Relaxed surfaces of Cu2CdSnS4 (I-42m)

Miller indices refer to the conventional cell with roughly a = 5.6 Å, c = 10.8 Å. A slab's termination, or an adsorbate's site, needn't be the most stable one. Unless it was free, the lattice is the bulk crystal's, which may come from another functional.

A (001) slab (3 Cd, 6 Cu, 12 S and 3 Sn atoms), relaxed in r2SCAN+rVV10:
24
Lattice="5.5594 0 0 0 5.5594 0 0 0 30.6173" pbc="T T F"
S 4 1.343 8.342
Cu 0 2.78 8.256
S 1.56 4.216 8.342
Cd 0 0 9.872
Sn 2.78 2.78 9.889
S 1.437 1.435 11.413
S 4.123 4.124 11.413
Cu 2.78 0 12.607
Cu 0 2.78 12.596
S 4.216 1.345 13.793
S 1.344 4.214 13.793
Sn 0 0 15.309
Cd 2.78 2.78 15.309
S 1.344 1.345 16.825
S 4.216 4.214 16.825
Cu 2.78 0 18.01
Cu 0 2.78 18.021
S 4.123 1.435 19.204
S 1.437 4.124 19.204
Cd 0 0 20.746
Sn 2.78 2.78 20.728
S 1.56 1.343 22.276
S 4 4.216 22.276
Cu 0 2.78 22.362

A (112) slab (4 Cd, 8 Cu, 16 S and 4 Sn atoms), relaxed in r2SCAN+rVV10 with the first 16 atoms held:
32
Lattice="6.6894 0 0 0 7.8621 0 0 0 24.813" pbc="T T F"
S 0.842 2.029 10.371
S 0.842 5.833 10.371
S 4.488 0 10.511
S 4.414 3.931 10.614
Cd 2.069 0 11.262
Cu 5.414 1.966 11.262
Sn 2.069 3.931 11.262
Cu 5.414 5.897 11.262
S 5.222 1.902 13.551
S 5.222 5.96 13.551
S 2.178 3.931 13.692
S 2.103 0 13.795
Sn 6.448 0 14.442
Cu 3.104 1.966 14.442
Cd 6.448 3.931 14.442
Cu 3.104 5.897 14.442
S 3.203 1.908 7.261
S 0.245 3.931 7.339
S 3.203 5.954 7.261
S 0.082 0 7.395
Sn 4.435 0 8.035
Cu 1.022 1.976 8.032
Cd 4.54 3.931 7.964
Cu 1.022 5.887 8.032
S 2.895 2.164 16.735
S 2.895 5.698 16.735
S 6.47 0 16.923
Cd 3.944 0 16.989
Cu 0.702 2.035 17.006
S 6.274 3.931 17.013
Cu 0.702 5.827 17.006
Sn 4.012 3.931 18.218

A (110) slab (3 Cd, 6 Cu, 12 S and 3 Sn atoms), relaxed in r2SCAN+rVV10 with the first 8 atoms held:
24
Lattice="6.6894 0 0 -2.0691 6.3613 0 0 0 24.2713" pbc="T T F"
S 3.537 2.29 11.121
Cu 3.345 0 11.185
Cu -1.035 3.181 11.185
S -0.842 5.47 11.248
Sn 0 0 13.15
S -0.109 2.43 13.15
Cd 2.31 3.181 13.15
S 2.276 5.714 13.15
S -0.677 5.35 7.018
S 3.542 2.286 7.274
Cu 3.059 0.169 7.742
Cu 5.405 3.4 7.742
Cd -1.89 6.231 8.979
Sn 2.343 3.157 9.163
S 0.011 2.427 9.289
S 2.316 5.6 9.289
Cu 3.348 0.04 15.137
Cu 5.617 3.165 15.137
S -0.87 5.491 15.079
S 3.493 2.322 15.202
Cd 6.284 0.295 16.698
S -0.059 2.671 17.109
S 2.062 5.592 17.109
Sn 2.395 3.119 17.394

A (102) slab (6 Cd, 12 Cu, 24 S and 6 Sn atoms), relaxed in r2SCAN+rVV10:
48
Lattice="5.5594 0 0 0 15.5179 0 0 0 24.3717" pbc="T T F"
S 1.562 7.587 7.053
S 1.25 4.009 7.175
Sn 2.865 9.698 7.264
S 1.449 15.262 7.302
S 1.262 11.523 7.426
Cd 2.435 2.019 7.802
Cu 2.453 5.739 7.832
Cu 2.411 13.327 7.94
Cu 0.165 3.659 9.097
Cd 0.101 7.617 9.086
S 4.226 5.464 9.186
S 4.264 13.233 9.153
Sn 0.036 15.281 9.241
Cu 0.036 11.352 9.314
S 4.334 1.845 9.446
S 4.133 9.609 9.421
S 1.493 3.552 11.049
Cu 2.838 1.678 11.205
Sn 2.839 5.577 11.179
S 1.407 11.231 11.168
S 1.456 7.578 11.303
Cu 2.826 9.413 11.279
Cd 2.822 13.34 11.257
S 1.378 15.415 11.291
S 4.158 1.471 13.081
Cd 0.042 3.546 13.115
Cu 0.047 7.473 13.092
S 4.236 9.308 13.069
S 4.187 5.655 13.204
Sn 0.06 11.309 13.193
Cu 0.058 15.208 13.167
S 4.273 13.335 13.323
S 1.554 15.041 14.926
S 1.353 7.278 14.951
Sn 2.816 1.605 15.131
Cu 2.815 5.534 15.058
S 1.484 3.653 15.218
S 1.446 11.422 15.186
Cd 2.88 9.27 15.286
Cu 2.944 13.227 15.275
Cu 5.191 3.56 16.432
Cu 5.232 11.148 16.54
Cd 5.215 14.867 16.569
S 4.042 5.363 16.946
S 4.229 1.624 17.07
Sn 0.085 7.188 17.108
S 4.029 12.878 17.197
S 4.342 9.3 17.319

A (111) slab (6 Cd, 12 Cu, 24 S and 6 Sn atoms), relaxed in r2SCAN+rVV10 with the first 19 atoms held:
48
Lattice="7.8621 0 0 -3.9311 11.5166 0 0 0 25.0072" pbc="T T F"
Sn 0 5.087 10.427
Cd 3.931 5.087 10.427
S 3.931 0.776 10.885
S 0 0.733 11.005
Cu 1.966 1.873 11.351
Cu 5.897 1.873 11.351
S -2.029 8.75 11.757
S 2.029 8.75 11.757
Cd 0 10.175 12.275
Sn 3.931 10.175 12.275
S 0 5.863 12.732
S 3.931 5.82 12.852
Cu -1.966 6.96 13.198
Cu 1.966 6.96 13.198
S 2.029 2.32 13.605
S 5.833 2.32 13.605
Cd 0 3.746 14.122
Sn 3.931 3.746 14.122
S 3.931 10.951 14.58
S 0 2.228 7.166
S 3.931 1.987 7.332
Cu 1.935 2.627 7.992
Cu 5.927 2.627 7.992
S -1.922 10.05 8.148
S 1.922 10.05 8.148
Cd 0 0.047 8.428
Sn 0 11.405 8.571
S 0 7.09 9.109
S 3.931 7.149 9.07
Cu -1.994 8.159 9.501
Cu 1.994 8.159 9.501
S 1.918 3.639 9.973
S 5.944 3.639 9.973
S 0 10.814 14.712
Cu 2.006 0.501 15.067
Cu 5.856 0.501 15.067
S -1.792 7.427 15.455
S 1.792 7.427 15.455
Cd 3.931 8.601 15.464
Cu 1.908 5.371 16.294
Cu 5.954 5.371 16.294
S 3.931 4.383 16.499
Sn 0 8.985 16.519
S 0 4.3 16.61
Cd 3.931 1.899 17.226
S 1.791 0.753 17.316
S 6.071 0.753 17.316
Sn 0 2.261 18.234

A (215) slab (7 Cd, 14 Cu, 28 S and 7 Sn atoms), relaxed in r2SCAN+rVV10 with the first 21 atoms held:
56
Lattice="10.3228 0 0 -2.8378 9.9251 0 0 0 25.7147" pbc="T T F"
Cu 0.67 8.836 10.769
S 5.178 4.683 11.057
S 7.102 1.575 11.245
Cd 2.838 5.645 11.178
Cu 5.005 2.453 11.586
S 6.578 8.248 11.952
Sn 4.335 9.187 11.994
S 8.647 5.232 12.088
Cu 6.502 5.995 12.402
S 0.687 1.842 12.69
Cd 8.67 2.804 12.81
S -0.227 8.659 12.878
Cu -2.324 9.537 13.218
S 2.087 5.407 13.585
Sn -0.156 6.346 13.627
S 4.156 2.391 13.721
Cu 2.011 3.154 14.035
S 3.681 8.926 14.322
Cd 1.341 9.888 14.443
S 5.605 5.818 14.511
Cu 3.508 6.696 14.851
S 4.422 3.828 7.184
S 6.864 0.403 7.568
S 5.832 7.289 7.955
Cd 4.894 1.585 8.247
Cu 2.701 4.212 8.359
S 8.098 4.003 8.642
Sn 5.923 5.016 8.721
Cu 4.127 8.461 8.721
S -0.197 0.981 8.819
Cu 7.93 1.759 9.005
S -0.52 7.563 9.353
Cd 7.511 8.453 9.485
S 1.118 4.432 9.754
Cu -1.065 5.497 9.848
Sn 1.277 2.045 10.328
S 3.569 1.154 10.352
S 2.804 8.075 10.473
S 7.92 2.46 15.211
Sn 5.715 3.493 15.245
S 7.202 9.495 15.374
Cu 7.88 0.165 15.892
Cu -0.812 3.812 15.877
S -0.814 6.041 15.975
Cd 7.207 7.078 16.064
S 1.145 2.853 16.161
Cu 0.604 7.592 16.68
S 0.428 9.762 16.834
S 2.62 6.737 17.05
Cd 2.896 4.261 17.084
Sn 0.861 0.604 17.417
Cu 4.966 1.085 17.452
S 5.108 3.318 17.584
Sn 4.537 8.055 17.743
S 7 0.428 18.008
S 6.395 6.879 18.461

A (211) slab (5 Cd, 10 Cu, 20 S and 5 Sn atoms), relaxed in r2SCAN+rVV10 with the first 14 atoms held:
40
Lattice="6.6894 0 0 -0.241 10.32 0 0 0 26.1705" pbc="T T F"
S 1.96 2.138 11.111
Cu 3.104 8.074 11.43
S 0.986 8.922 11.711
Sn 2.069 4.384 12.036
S 6.414 4.983 12.283
Cu 1.035 0.695 12.642
S 5.606 1.494 13.04
Cd 6.448 7.325 13.248
S 4.029 8.019 13.534
Cu 5.414 3.636 13.854
S 3.296 4.484 14.134
Sn 4.138 10.266 14.459
S 2.035 0.545 14.706
Cu 3.104 6.577 15.065
S 2.082 3.526 7.239
Sn 4.055 2.065 7.444
S 0.987 0.051 7.935
S 6.27 6.619 8.596
Cu 2.783 10.153 8.579
Cd 1.762 5.452 8.681
Cu 1.139 2.179 8.863
S 5.617 3.08 9.162
Sn -0.147 8.814 9.543
S 4.217 9.476 10.039
Cu 5.452 5.148 10.159
S 3.298 5.937 10.597
Cd 4.45 1.627 10.832
S 1.021 7.402 15.346
Cd 2.204 2.86 15.875
S 6.408 3.613 15.931
Cu 0.869 9.444 16.377
S 5.56 0.17 16.624
Sn -0.116 5.865 16.826
Cu 4.917 2.375 17.045
S 4.251 6.521 17.072
Cd 3.662 8.916 17.595
Cu 2.744 5.17 18.102
S 3.115 2.993 18.154
S 1.413 8.713 18.558
S 1.187 6.562 18.847

A (213) slab (6 Cd, 12 Cu, 24 S and 6 Sn atoms), relaxed in r2SCAN+rVV10 with the first 18 atoms held:
48
Lattice="6.6894 0 0 2.3101 12.2146 0 0 0 26.4838" pbc="T T F"
Cu 7.724 8.66 11.105
S 0.842 0.535 11.285
Cd 4.379 10.558 11.616
S 4.414 2.308 12.015
Cu 5.414 0.241 12.128
S 0.842 4.207 12.275
Sn 2.069 2.139 12.64
S 4.488 6.13 12.939
Cu 5.414 4.037 13.152
S 7.532 8.126 13.332
Cd 2.069 5.934 13.664
S 4.414 9.899 14.062
Cu 5.414 7.832 14.176
S 7.532 11.798 14.322
Sn 2.069 9.73 14.687
S 2.178 1.506 14.986
Cu 5.414 11.628 15.199
S 5.222 3.502 15.379
S 5.517 10.031 7.136
S 2.353 11.689 7.73
S 3.135 1.389 8.231
Cd 6.54 8.324 8.385
Cu 3.642 10.039 8.407
Sn 6.784 11.679 8.515
S 6.873 3.169 8.705
Cu 0.984 1.122 9.013
S 3.18 5.159 9.179
Cd 4.568 3.035 9.506
Cu 1.139 4.634 10.025
S 6.779 6.744 10.125
S 3.159 8.818 10.2
Sn 4.328 6.677 10.587
S 6.796 10.758 10.834
Cd 6.422 1.293 15.83
S 2.059 5.185 16.1
Cu 3.179 3.075 16.325
S 5.251 7.11 16.371
Cu 3.039 7.072 16.642
Sn 6.425 4.989 16.897
S 2.191 9.097 17.084
Cd 6.365 9.096 17.278
S 5.309 11.253 17.465
Cu 3.108 11.066 17.701
S 6.46 0.69 18.287
S 3.042 2.632 18.49
Cu 0.853 2.629 18.705
S 6.281 4.372 19.143
Sn 4.039 0.532 19.354

A (111) slab (6 Cd, 12 Cu, 24 S and 6 Sn atoms), relaxed in r2SCAN+rVV10 with the first 20 atoms held:
48
Lattice="7.8621 0 0 -3.9311 11.5166 0 0 0 25.0587" pbc="T T F"
Cu 1.966 1.873 10.479
Cu 5.897 1.873 10.479
S -2.029 8.75 10.885
S 2.029 8.75 10.885
Cd 0 10.175 11.403
Sn 3.931 10.175 11.403
S 0 5.863 11.86
S 3.931 5.82 11.98
Cu -1.966 6.96 12.326
Cu 1.966 6.96 12.326
S 2.029 2.32 12.732
S 5.833 2.32 12.732
Cd 0 3.746 13.25
Sn 3.931 3.746 13.25
S 3.931 10.951 13.708
S 0 10.907 13.827
Cu 1.966 0.531 14.174
Cu 5.897 0.531 14.174
S -1.902 7.408 14.58
S 1.902 7.408 14.58
S -1.818 9.957 7.182
S 1.818 9.957 7.182
Sn 3.931 0.012 7.612
S 3.931 7.298 8.016
Cd 3.931 10.897 7.959
S 0 7.095 8.199
Cu -1.967 8.139 8.605
Cu 1.967 8.139 8.605
S 1.918 3.687 9.083
S 5.944 3.687 9.083
Cd 3.931 5.219 9.393
Sn 0 5.075 9.516
S 3.931 0.761 10
S 0 0.729 10.108
Sn 0 8.828 15.154
Cd 3.931 8.858 15.297
Cu 1.884 5.389 15.481
Cu 5.978 5.389 15.481
S 3.931 4.466 15.634
S 0 4.284 15.771
S 1.779 0.951 16.433
S 6.084 0.951 16.433
Cd 3.931 2.055 16.393
Cu -2.018 10.41 17.296
Cu 2.018 10.41 17.296
S 0 9.515 17.457
Sn 0 2.425 17.569
S 3.931 9.489 17.707

A (323) slab (8 Cd, 16 Cu, 32 S and 8 Sn atoms), relaxed in r2SCAN+rVV10 with the first 24 atoms held:
64
Lattice="10.3228 0 0 -4.1787 11.4291 0 0 0 25.6213" pbc="T T F"
S 2.247 5.66 10.758
Cd 1.497 3.252 10.987
S -1.27 6.584 11.171
Cu 8.155 4.475 11.342
S 5.145 8.028 11.444
Sn 4.491 5.698 11.696
S 1.675 9.057 11.995
Cu 0.827 6.922 12.051
S -2.087 10.553 12.175
Cd -2.838 8.145 12.405
S 8.897 0.049 12.589
Cu 3.821 9.368 12.76
S 4.988 1.492 12.861
Sn 0.156 10.592 13.114
S 1.519 2.522 13.413
Cu 0.67 0.386 13.469
S 8.079 4.018 13.593
Cd 7.329 1.61 13.823
S 4.562 4.942 14.007
Cu 3.664 2.833 14.178
S 0.654 6.386 14.279
Sn 0 4.056 14.532
S 7.507 7.415 14.831
Cu 6.658 5.28 14.887
S 3.596 4.663 7.032
S 0.219 6.009 7.539
Sn 2.085 2.822 7.613
S 6.799 7.341 7.877
Cd 5.562 5.271 8.334
S 3.326 8.119 8.3
Cu 2.388 6.087 8.422
Cu -0.145 4.139 8.513
S -0.668 9.688 8.663
Sn -1.311 7.389 8.836
S 6.198 10.708 9.031
Cu 5.305 8.617 9.177
S 6.557 0.691 9.326
Cd 1.743 9.634 9.428
S 3.056 1.741 9.691
Cu -2.045 11.058 9.879
Sn 8.777 0.603 10.199
S -0.9 3.008 10.178
Cu 5.159 1.977 10.577
S 5.996 4.149 10.559
S 3.765 8.807 14.979
Cd 2.952 6.415 15.412
S 0.187 9.78 15.438
Cu 2.344 10.337 15.74
S -3.767 11.227 15.713
Cu -0.663 7.526 15.814
Sn 5.95 8.856 16.094
Cd 2.805 0.142 16.161
S 7.165 0.953 16.295
Cu 9.323 1.37 16.415
S 3.633 2.414 16.45
S -0.114 3.359 16.875
Cu 2.076 3.823 17.125
S 6.342 4.756 17.12
Cd -1.668 5.51 17.588
S 2.735 5.755 17.811
Cu 4.847 6.323 17.826
Sn 5.754 2.367 17.944
S -0.018 7.22 17.893
S 5.965 8.172 18.325

A (323) slab (8 Cd, 16 Cu, 32 S and 8 Sn atoms), relaxed in r2SCAN+rVV10 with the first 25 atoms held:
64
Lattice="10.3228 0 0 -4.1787 11.4291 0 0 0 26.1332" pbc="T T F"
S 3.804 11.311 10.892
Sn 3.15 8.982 11.145
S 4.513 0.912 11.444
Cu -0.514 10.206 11.499
S 0.75 2.408 11.624
Cd 0 0 11.854
S 7.556 3.333 12.038
Cu 6.658 1.223 12.208
S 3.648 4.776 12.31
Sn 2.994 2.447 12.563
Cu -0.67 3.67 12.917
S 0.178 5.806 12.861
S 6.738 7.302 13.042
Cd 5.988 4.894 13.272
S 3.221 8.226 13.456
Cu 2.324 6.117 13.626
S -0.687 9.67 13.728
Sn -1.341 7.34 13.981
Cu 5.318 8.564 14.335
S 6.166 10.699 14.279
S 6.582 0.766 14.46
Cd 1.653 9.787 14.69
S 3.065 1.691 14.874
Cu -2.011 11.01 15.044
S -0.843 3.134 15.146
S -0.985 9.324 7.183
S 5.412 10.321 7.547
S 6.261 0.186 7.797
S 2.157 1.542 8.101
Cu -1.649 7.6 8.227
Sn -2.715 10.675 8.287
Cu 0.815 10.005 8.354
S 9.042 2.568 8.495
Cu 8.362 0.397 8.632
S 5.213 4.071 8.83
Cd 4.544 1.628 8.876
S 1.801 4.895 9.035
Cu 0.799 2.919 9.311
Sn 7.445 3.94 9.648
S -2.199 6.307 9.812
S 4.6 7.489 9.932
Cu 3.724 5.388 10.045
Cd 0.318 6.319 10.319
S 0.864 8.858 10.293
S -2.619 9.878 10.653
Cu 6.648 7.832 10.783
Sn 8.848 0.791 15.358
Cd 1.558 3.496 15.645
S 5.872 4.216 15.732
Cu 5.147 2.002 15.845
Cu 8.019 4.674 15.874
S 2.326 5.773 15.933
S -1.341 6.649 16.364
Cu 0.823 7.263 16.617
S 5.001 7.987 16.552
Cd -2.97 8.523 16.936
S 1.486 9.292 17.204
Cu 3.678 9.656 17.275
S -2.23 10.783 17.311
Sn 4.462 5.616 17.384
S 8.929 0.179 17.73
Cd 6.759 1.098 17.95
S 4.508 1.668 18.082
Sn -0.204 10.631 18.746

A (101) slab (6 Cd, 12 Cu, 24 S and 6 Sn atoms), relaxed in r2SCAN+rVV10 with the first 22 atoms held:
48
Lattice="6.6894 0 0 -2.0691 10.1134 0 0 0 29.2159" pbc="T T F"
S 0.109 1.528 11.552
S 2.419 6.584 11.552
Cd 4.379 1.055 12.135
Cd 0 6.112 12.135
S 3.152 3.193 12.719
S -1.227 8.25 12.719
Cu 1.035 2.583 13.372
Cu 3.345 7.64 13.372
S 0.034 4.519 14.104
S 2.344 9.576 14.104
Sn 4.379 4.111 14.608
Sn 0 9.168 14.608
S 0.842 1.094 15.112
S 3.152 6.15 15.112
Cu 5.414 0.583 15.844
Cu 1.035 5.639 15.844
S 4.488 2.583 16.497
S 0.109 7.64 16.497
Cd 2.069 2.111 17.081
Cd 4.379 7.167 17.081
S 0.842 4.249 17.664
S 3.152 9.305 17.664
S 1.154 7.163 7.616
S 5.476 2.365 7.786
Cd 6.405 0.238 8.15
Cu -0.509 6.576 8.878
Cu 3.621 1.835 8.991
S 2.334 3.637 8.96
S 4.642 8.269 9.188
Sn 2.176 7.959 9.559
Sn 0.132 3.173 9.715
S 3.151 0.006 10.157
S 5.395 5.057 10.255
Cu 3.2 4.534 10.85
Cu -1.095 9.626 10.843
Cu 5.421 3.585 18.37
Cu 1.094 8.58 18.364
S 2.219 0.472 19.022
S 4.291 5.545 19.034
Sn 6.511 0.35 19.47
Sn 1.987 4.9 19.689
S 0.634 7 20.036
S 5.396 2.298 20.236
Cu 3.224 2.038 20.262
Cu 5.047 7.146 20.332
Cd 2.409 8.238 20.96
S 2.066 3.477 21.507
S 4.585 8.974 21.493
